Relaxed structures: amorphous As29Sb20Te51

A learned potential made each cell by melting and quenching, and DFT then relaxed it at 0 K.

A cell of the glass, with its volume free (As28Sb20Te50), relaxed in r2SCAN+rVV10:
98
Lattice="14.7363 0 0 0 14.7363 0 0 0 14.7363" pbc="T T T"
Te 5.5 2.599 0.211
Te 5.521 6.967 0.502
Sb 12.071 11.043 0.501
Te 7.456 13.889 0.488
Sb 0.289 7.495 0.647
As 8.193 10.224 0.635
As 0.444 3.155 0.81
Te 2.911 13.498 0.789
Sb 7.304 4.601 1.14
As 10.743 7.604 1.309
Te 2.284 4.887 1.63
Te 14.631 11.45 1.848
Sb 4.701 11.463 1.857
Te 11.453 14.015 2.05
As 14.073 14.323 2.113
Te 9.038 2.24 2.214
Te 2.733 9.421 2.17
Te 10.474 9.898 2.655
Sb 4.228 2.427 2.894
As 9.139 6.353 2.909
Te 13.916 2.442 2.956
Sb 11.057 4.352 2.951
Sb 4.447 7.222 3.173
Te 6.616 9.146 3.383
Te 13.331 6.34 3.592
Te 5.972 4.482 3.841
Te 5.835 0.3 3.895
Te 8.43 12.539 3.995
Sb 14.057 10.055 4.288
Sb 8.047 1.917 4.877
Te 3.977 12.14 4.924
Te 1.508 6.416 5.189
Te 9.505 7.589 5.233
Te 1.06 14.275 5.205
Te 12.269 11.95 5.414
Sb 10.098 14.501 5.36
Sb 2.906 3.586 5.534
Sb 2.016 10.029 5.473
As 5.731 10.156 5.634
Te 10.541 3.83 5.98
Sb 12.175 6.463 6.148
As 7.873 11.264 6.243
Sb 0.433 2.167 6.339
As 8.453 5.414 6.404
Te 3.814 7.308 6.549
Te 4.697 1.627 7.038
As 6.654 13.291 7.03
As 13.858 13.368 7.009
As 4.562 4.822 7.22
Te 12.38 0.697 7.505
Te 13.592 8.791 7.468
Sb 2.887 13.713 7.462
As 8.808 14.28 7.762
Te 14.039 4.695 7.951
Te 1.625 11.168 8.067
Te 8.613 1.956 8.43
As 4.859 10.197 8.683
Te 1.167 1.072 8.938
As 8.729 5.747 8.886
As 6.578 7.007 8.946
Te 7.435 9.483 8.939
Te 10.463 7.728 8.968
As 14.354 7.045 9.29
Te 5.469 12.724 9.341
As 3.633 2.048 9.447
Te 3.166 4.624 9.438
Sb 11.718 4.113 9.58
Te 9.684 12.749 9.78
Te 12.624 11.255 10.17
As 12.225 6.623 10.609
Te 3.836 8.834 10.735
As 11.197 0.01 10.853
As 13.462 13.62 10.915
Te 0.167 9.86 11.12
Te 7.203 0.778 11.398
Te 6.297 3.505 11.402
Te 2.596 13.164 11.373
Te 6.01 7.169 11.538
Te 12.843 2.609 11.67
Sb 0.085 4.791 12.068
Te 2.009 2.796 12.543
Te 8.39 4.764 12.632
Te 1.86 7.179 13.048
As 6.489 12.722 13.065
As 10.422 14.048 13.12
Te 9.638 10.258 13.163
Sb 1.256 11.508 13.221
Sb 4.373 14.404 13.219
As 13.623 12.804 13.283
As 8.584 0.948 13.6
Sb 3.734 4.816 13.841
Te 12.816 8.594 13.941
Te 5.655 10.403 14.039
As 14.128 0.212 14.378
As 8.827 8.048 14.387
As 11.7 0.864 14.616
Te 11.319 4.686 14.63
As 13.86 5.095 14.619

A cell of the glass, with its volume free (As30Sb20Te52), relaxed in r2SCAN+rVV10:
102
Lattice="15.043 0 0 0 15.043 0 0 0 15.043" pbc="T T T"
Te 7.194 4.496 0.146
Sb 1.207 11.989 0.36
Sb 1.15 8.25 0.857
Te 6.562 8.587 0.866
Sb 14.047 13.877 0.868
As 6.53 0.55 1.097
Te 10.002 11.038 1.141
As 8.747 13.385 1.122
Te 9.898 2.081 1.234
As 14.715 6.038 1.221
As 5.293 13.397 1.225
Te 4.46 2.313 1.27
Te 9.776 5.984 1.605
Sb 5.232 6.192 1.569
As 1.43 4.369 1.768
Te 14.113 9.995 1.975
As 10.65 14.738 1.982
As 2.681 0.479 2.079
As 14.98 2.459 2.221
Te 12.636 3.746 2.41
Sb 4.189 10.39 2.371
Te 2.779 8.034 3.192
Sb 8.432 3.391 3.338
Te 11.582 7.348 3.268
Sb 7.915 8.747 3.392
As 4.303 14.149 3.372
As 13.79 5.902 3.503
Te 2.362 12.33 3.612
As 11.898 11.572 4.322
Te 7.517 0.789 4.414
Te 1.965 4.646 4.375
As 9.994 15.004 4.358
Te 6.817 6.408 4.524
Te 6.016 10.664 4.541
Te 15.018 10.138 4.598
Te 9.541 12.501 4.978
Te 1.478 0.481 5.179
Te 13.817 13.097 5.217
Te 10.445 3.513 5.379
Sb 14.923 2.827 5.459
Sb 9.892 6.62 6.002
Sb 4.612 8.196 6.093
Te 12.535 0.543 6.183
Sb 12.169 9.775 6.452
Te 6.284 2.888 6.95
Te 9.379 9.372 6.898
Te 3.623 5.553 7.002
Te 12.625 6.933 7.123
As 4.138 13.297 7.188
Te 2.413 9.684 7.424
Sb 2.911 0.622 7.595
As 6.372 14.272 7.669
Sb 8.963 2.979 7.839
As 7.421 12.024 7.878
Te 0.385 3.438 8.156
Sb 1.559 7.12 8.216
Te 6.317 8.334 8.396
Te 8.621 5.725 8.49
As 13.679 0.265 8.556
Te 13.174 11.212 8.631
As 5.624 10.764 9.087
Sb 5.683 4.538 9.213
As 13.123 2.568 9.324
Te 1.379 14.189 9.474
As 3.772 12.98 9.646
Te 11.779 13.804 9.675
Sb 11.551 5.846 9.853
Te 8.741 12.419 10.114
Te 5.612 14.863 10.144
Te 3.49 2.84 10.272
As 14.693 8.325 10.262
As 3.009 6.885 10.533
Te 10.581 8.461 10.629
As 14.093 6.003 10.74
Te 7.45 2.965 10.907
Te 10.463 0.855 11.115
As 1.809 4.768 11.081
As 7.068 10.692 11.167
As 2.509 10.351 11.518
Sb 12.934 9.863 11.58
Te 14.191 2.134 11.695
Te 7.256 7.411 11.939
As 1.43 8.174 11.979
Te 10.48 4.497 12.261
Te 0.599 11.901 12.488
Sb 6.125 4.936 12.602
Te 5.664 12.28 12.761
Te 3.952 2.427 13.114
As 14.314 5.976 13.165
Sb 9.814 7.522 13.299
Te 4.181 10.073 13.524
Te 9.76 10.489 13.474
Te 12.734 13.331 13.482
As 11.044 0.322 13.631
Te 7.116 0.686 13.578
Sb 12.808 3.785 13.623
As 2.199 4.411 13.573
As 9.028 13.877 13.729
Te 12.97 8.085 13.993
Te 3.644 6.571 14.105
Te 3.183 14.166 14.832
Te 0.158 1.258 14.91

A cell of the glass, with its volume free (As28Sb20Te50), relaxed in r2SCAN+rVV10:
98
Lattice="14.8057 0 0 0 14.8057 0 0 0 14.8057" pbc="T T T"
Te 2.772 5.81 0.045
Te 3.05 0.729 0.083
As 3.447 11.834 0.08
Te 5.333 4.082 0.22
As 11.906 12.035 0.319
Te 7.728 2.293 0.421
Te 9.88 13.806 0.396
Te 13.604 0.789 0.482
As 8.381 9.448 0.621
Te 0.292 9.34 0.748
As 10.993 5.085 0.789
As 10.713 8.533 0.791
As 1.133 11.825 0.939
Te 13.659 5.327 0.974
Te 4.891 9.167 1.229
As 3.65 13.622 1.777
Te 6.34 13.565 1.849
As 7.059 7.824 1.935
As 3.387 7.166 2.199
As 11.323 10.474 2.259
As 8.964 11.248 2.318
Te 10.781 2.959 2.368
As 10.326 6.767 2.511
Sb 6.462 1.629 2.838
Te 2.14 3.504 2.908
As 1.165 8.087 2.889
Sb 13.608 3.311 2.996
As 12.553 7.244 3.486
Te 7.314 4.515 3.748
Te 14.352 12.815 3.731
Te 11.87 14.055 3.816
As 2.015 10.092 4.05
Sb 5.652 11.787 4.147
Te 8.599 0.612 4.348
Sb 3.919 5.053 4.536
As 2.093 1.51 4.703
Te 8.116 10.45 4.651
Te 4.263 8.962 4.946
Te 13.061 5.23 5.086
Sb 9.351 3.233 5.228
Te 11.157 8.737 5.215
Te 12.493 1.23 5.627
Te 4.436 2.305 5.654
Sb 7.184 6.931 6.049
As 0.444 9.718 5.999
Te 1.765 6.161 6.07
As 14.736 12.188 6.286
Te 6.032 13.163 6.549
Te 9.926 6.667 6.63
As 1.102 2.737 6.699
Te 3.299 13.743 6.662
As 12.302 12.138 6.843
As 3.468 7.86 7.193
Te 7.373 2.579 7.435
As 2.279 9.956 7.631
Te 9.503 14.391 7.61
As 12.059 14.459 7.773
Te 0.508 0.534 8.016
As 3.26 3.012 7.962
Te 6.468 5.17 8.154
Te 6.487 8.645 8.529
Te 12.712 9.018 8.688
Te 10.888 3.928 9.027
Sb 3.212 0.523 9.144
Te 0.202 4.609 9.247
As 12.52 11.566 9.309
Te 9.176 11.588 9.426
As 8.85 8.878 9.612
Sb 6.31 11.872 9.745
Sb 9.088 1.801 9.849
Te 0.225 12.246 9.845
Sb 1.05 9.468 9.969
Te 6.324 14.713 10.134
Sb 13.655 2.254 10.179
Sb 8.943 5.682 10.244
Te 3.12 6.771 10.542
Sb 12.668 6.88 10.641
Te 3.401 10.61 11.201
Te 11.423 0.105 11.462
Te 2.949 2.574 11.536
Te 7.716 3.605 11.699
As 0.776 1.157 11.838
Sb 1.196 5.165 11.835
Sb 8.399 9.074 12.318
Te 6.244 7.052 12.412
Sb 9.167 13.07 12.368
Te 10.483 6.731 12.48
Te 12.868 3.711 12.595
Te 14.433 7.685 12.628
Te 6.574 11.413 12.597
Sb 2.77 13.43 12.811
Sb 3.537 8.274 12.94
Te 11.123 10.876 12.885
Te 6.925 0.511 12.958
Te 0.211 12.315 13.281
As 0.131 2.526 13.804
Sb 11.158 1.426 13.96
Sb 7.41 5.968 14.782

A cell of the glass, with its volume free (As30Sb20Te52), relaxed in r2SCAN+rVV10:
102
Lattice="15.0745 0 0 0 15.0745 0 0 0 15.0745" pbc="T T T"
As 14.493 7.522 0.132
As 6.04 10.305 0.388
Te 3.896 3.616 0.615
As 5.217 0.777 0.699
As 10.489 6.429 0.752
Te 6.963 13.756 0.942
Te 2.586 11.329 1.015
Te 13.194 11.288 1.146
Te 10.424 11.454 1.209
As 9.228 1.32 1.333
Te 7.26 8.162 1.336
Te 1.257 0.502 1.355
As 12.306 7.95 1.44
Te 7.29 3.107 1.451
Te 14.092 4.259 1.645
Te 12.448 0.299 1.923
Sb 4.947 11.471 2.606
As 10.558 2.909 2.736
Te 3.74 0.578 2.834
As 8.445 14.65 2.944
Sb 9.897 9.187 3.115
Sb 13.732 6.549 3.298
Sb 13.011 13.042 3.416
As 8.551 4.213 3.511
Te 5.283 5.316 3.466
Te 0.794 12.897 3.739
Te 2.768 6.472 3.795
Te 1.52 3.983 4.233
Te 4.672 9.135 4.285
Te 8.178 11.206 4.383
Te 6.741 0.704 4.654
As 10.422 1.382 4.656
Te 11.702 5.333 4.85
Te 12.228 9.704 4.756
As 0.599 0.177 4.877
As 10.172 12.828 5.175
As 8.358 2.652 5.468
Te 8.597 7.312 5.572
Te 0.683 9.072 5.627
Sb 12.743 2.251 5.716
As 5.414 4.269 5.809
Sb 2.995 10.918 6.052
As 2.884 3.714 6.436
Te 13.618 14.66 6.384
As 11.521 11.368 6.625
Te 2.66 15.024 6.554
Sb 11.149 7.351 6.842
Sb 7.488 9.773 6.763
As 5.008 6.465 6.877
Te 5.63 12.298 7.091
Te 9.303 14.161 7.244
As 2.582 6.013 7.371
As 14.346 9.415 7.765
Te 1.092 2.183 8.013
As 9.86 10.253 8.037
Te 1.503 12.856 8.091
As 3.316 9.306 8.198
Te 11.717 2.45 8.305
Te 14.199 6.832 8.375
Te 7.878 1.735 9.044
Te 6.297 5.869 9.046
Te 10.145 5.873 9.171
As 5.088 10.84 9.183
As 9.823 12.426 9.23
Te 4.658 15.028 9.418
Te 1.16 10.15 9.494
Te 14.026 3.338 9.556
Te 4.808 3.597 9.562
Te 2.579 5.296 9.883
As 7.552 12.167 10.113
Te 13.015 13.337 10.298
Sb 3.479 12.69 10.439
Sb 12.512 6.466 10.68
Sb 8.731 8.355 10.762
Sb 0.247 14.981 11.024
Sb 6.95 14.736 11.081
Sb 8.443 3.451 11.202
Te 11.397 8.962 11.464
Sb 10.869 1.896 11.737
As 1.665 7.771 12.068
Te 8.411 10.923 12.253
Te 2.851 1.407 12.415
Te 3.439 9.713 12.499
As 8.396 6.609 12.83
Te 0.915 12.846 12.775
Sb 11.848 12.771 12.761
Te 5.322 12.825 12.885
Te 13.888 1.396 12.968
Sb 4.623 4.205 12.999
Te 5.834 6.837 13.027
Te 14.433 8.874 12.965
Te 9.776 14.699 12.996
Te 6.812 2.244 13.173
As 11.505 5.565 13.76
Te 2.231 6.177 14.029
Te 10.997 3.08 14.314
As 13.897 5.324 14.333
Sb 3.243 14.283 14.254
Sb 1.419 2.723 14.566
As 9.188 8.213 14.598
Sb 13.851 14.082 14.629
As 3.817 9.194 15.044

A cell of the glass, with its volume free (As28Sb20Te50), relaxed in r2SCAN+rVV10:
98
Lattice="14.7794 0 0 0 14.7794 0 0 0 14.7794" pbc="T T T"
Sb 13.862 2.543 0.034
As 3.402 12.004 0.002
Sb 10.016 4.295 0.231
As 2.349 14.246 0.331
Te 11.203 11.52 0.495
As 9.583 0.165 0.626
Te 13.516 14.56 0.595
Te 7.154 3.528 0.852
As 7.049 6.121 1.122
As 13.197 6.18 1.518
As 0.697 7.27 1.601
As 4.943 12.253 1.954
As 11.471 0.487 2.191
Te 12.052 8.431 2.21
Te 0.294 11.649 2.219
Te 11.592 3.145 2.309
Sb 4.197 3.556 2.346
Sb 3.677 8.357 2.309
Te 0.682 2.012 2.359
As 9.835 7.07 2.526
Te 3.76 14.575 2.534
Sb 7.733 0.751 2.626
As 5.211 6.069 2.725
Te 8.237 9.114 3.006
Te 8.005 12.72 2.966
As 0.785 9.249 3.215
Te 1.698 4.309 3.505
As 3.89 10.754 3.66
As 10.471 12.55 3.924
Sb 13.763 10.806 4.589
Sb 13.12 6.072 4.742
Te 9.509 1.324 4.801
Te 5.293 2.472 4.847
As 2.214 13.136 4.918
As 6.24 6.479 4.953
Te 9.904 10.205 5.048
Te 7.492 4.138 5.112
Te 10.291 6.337 5.059
Te 2.556 7.867 5.111
As 5.768 11.037 5.311
Te 1.601 0.804 5.881
Te 12.807 14.443 5.885
Te 13.273 3.558 6.021
As 10.213 13.843 5.998
Te 4.009 5.661 6.065
Te 4.598 13.297 6.085
Te 0.963 11.4 6.581
As 4.962 9.55 7.184
Sb 0.739 4.96 7.323
Te 13.813 7.293 7.28
Te 7.305 8.355 7.453
Te 11.872 10.682 7.608
Te 7.711 12.621 8.082
Sb 11.37 5.771 8.163
Sb 13.419 12.961 8.229
Te 6.734 1.222 8.259
As 8.491 4.985 8.449
As 1.485 0.467 8.484
Sb 6.006 3.935 8.68
Te 2.537 7.418 8.798
As 14.164 1.847 8.962
Sb 9.813 2.693 8.961
Sb 5.366 11.418 9.176
Te 2.861 2.53 9.387
As 6.436 7.467 9.748
Te 10.381 7.951 9.677
As 0.913 9.308 9.685
Sb 9.754 11.482 9.743
Te 11.042 14.083 9.737
As 0.588 3.865 9.77
Te 11.876 4.115 10.429
As 8.491 6.285 10.582
Sb 8.002 1.414 10.856
Te 13.972 7.746 10.947
Te 6.72 9.75 11.041
Te 3.334 6.28 11.273
Te 13.9 0.81 11.389
Te 6.312 3.597 11.489
Te 2.606 10.219 11.482
Sb 3.91 14.164 11.534
Te 12.671 11.076 11.599
Te 1.401 12.768 11.63
Te 8.645 12.618 12.344
Te 1.122 2.191 12.77
Sb 0.926 6.384 12.791
Sb 11.41 13.268 12.875
As 5.261 12.528 13.21
Te 10.2 1.929 13.51
Te 9.416 8.386 13.495
As 3.717 0.992 13.713
Te 12.545 5.704 13.795
As 5.775 6.66 13.841
Sb 12.182 9.242 13.773
Te 6.195 0.012 14.154
Te 3.618 5.256 14.309
Te 0.995 8.832 14.28
Te 5.431 9.09 14.739
Sb 8.458 10.764 14.657

A cell of the glass, with its volume free (As30Sb20Te52), relaxed in r2SCAN+rVV10:
102
Lattice="14.9139 0 0 0 14.9139 0 0 0 14.9139" pbc="T T T"
Te 8.237 3.733 0.23
Te 11.759 10.324 0.523
Te 14.848 13.661 0.526
Sb 5.489 4.279 0.638
As 7.684 14.59 0.582
As 8.978 7.52 1.066
As 6.432 10.828 1.082
Te 13.396 4.099 1.335
Sb 2.572 12.912 1.312
As 2.333 5.551 1.378
Sb 14.744 6.549 1.63
Te 10.006 0.31 1.652
Sb 0.669 1.917 1.903
Te 11.393 7.723 2.209
As 5.965 6.329 2.329
As 3.688 7.405 2.364
Te 8.033 9.441 2.645
Te 12.508 11.961 2.841
Te 3.004 0.337 2.868
Te 6.096 2.013 2.867
Te 5.622 12.611 2.885
Te 0.536 9.289 3.208
Sb 9.659 12.403 3.25
Te 8.43 3.578 3.354
Te 2.086 3.922 3.435
Te 1.412 11.931 3.98
Te 13.628 0.9 4.074
Te 10.731 5.598 4.148
Sb 3.987 10.822 4.488
Sb 12.921 9.548 4.572
Sb 13.197 4.205 4.725
As 5.679 5.697 4.73
As 3.507 6.914 4.819
Te 8.957 14.69 4.945
As 5.348 2.899 5.324
As 5.661 8.095 5.259
As 10.01 10.656 5.278
Sb 0.959 0.444 5.748
As 7.645 11.024 5.893
As 13.729 11.578 6.21
Te 4.661 0.52 6.311
Te 7.814 3.191 6.261
Te 13.372 6.735 6.285
Te 9.147 7.802 6.475
Sb 11.765 0.202 6.67
Te 1.311 3.097 6.758
Te 11.395 3.258 6.902
Te 3.36 12.238 6.895
Te 11.283 11.984 7.201
Te 8.019 13.268 7.187
Te 1.65 9.079 7.365
As 5.525 8.473 7.725
Te 4.467 4.909 7.834
As 0.615 6.695 7.795
As 7.755 9.571 7.898
Te 14.266 14.521 8.035
As 8.597 5.937 8.269
As 14.759 10.731 8.327
Sb 6.254 1.132 8.549
As 13.034 3.742 8.927
As 12.952 9.165 8.92
As 6.241 6.476 9.019
Te 5.167 11.828 9.027
Te 10.46 0.415 9.31
Sb 0.723 2.035 9.363
As 12.229 6.056 9.42
As 4.455 2.905 9.528
As 14.343 7.312 9.878
Te 2.416 14.686 10.026
Te 9.134 7.746 10.217
As 5.199 14.29 10.375
Te 8.287 3.584 10.667
Te 1.54 4.576 10.687
Te 3.082 8.009 10.725
As 11.537 2.912 10.759
Sb 12.237 13.602 10.766
Te 10.523 11.322 11.199
As 12.556 9.601 11.341
Te 7.974 13.751 11.255
As 5.765 3.942 11.354
Sb 3.446 10.698 11.638
Te 13.575 1.614 11.938
Te 6.26 10.145 11.917
Te 11.914 5.357 12.02
Te 14.638 11.085 11.969
Sb 8.985 6.006 12.406
Te 5.423 1.634 12.652
Sb 0.035 4.002 12.975
Sb 1.219 14.79 13.049
As 6.619 12.463 13.073
Sb 8.21 1.19 13.208
Sb 3.168 7.15 13.39
Te 11.237 13.606 13.387
Te 3.692 13.583 13.559
Te 9.63 8.744 13.769
Te 5.96 6.757 13.873
Te 14.416 7.484 13.894
Te 2.158 2.416 14.143
Te 3.021 9.821 14.405
Te 11.715 1.311 14.483
Sb 14.773 10.214 14.699
As 8.263 12.208 14.883
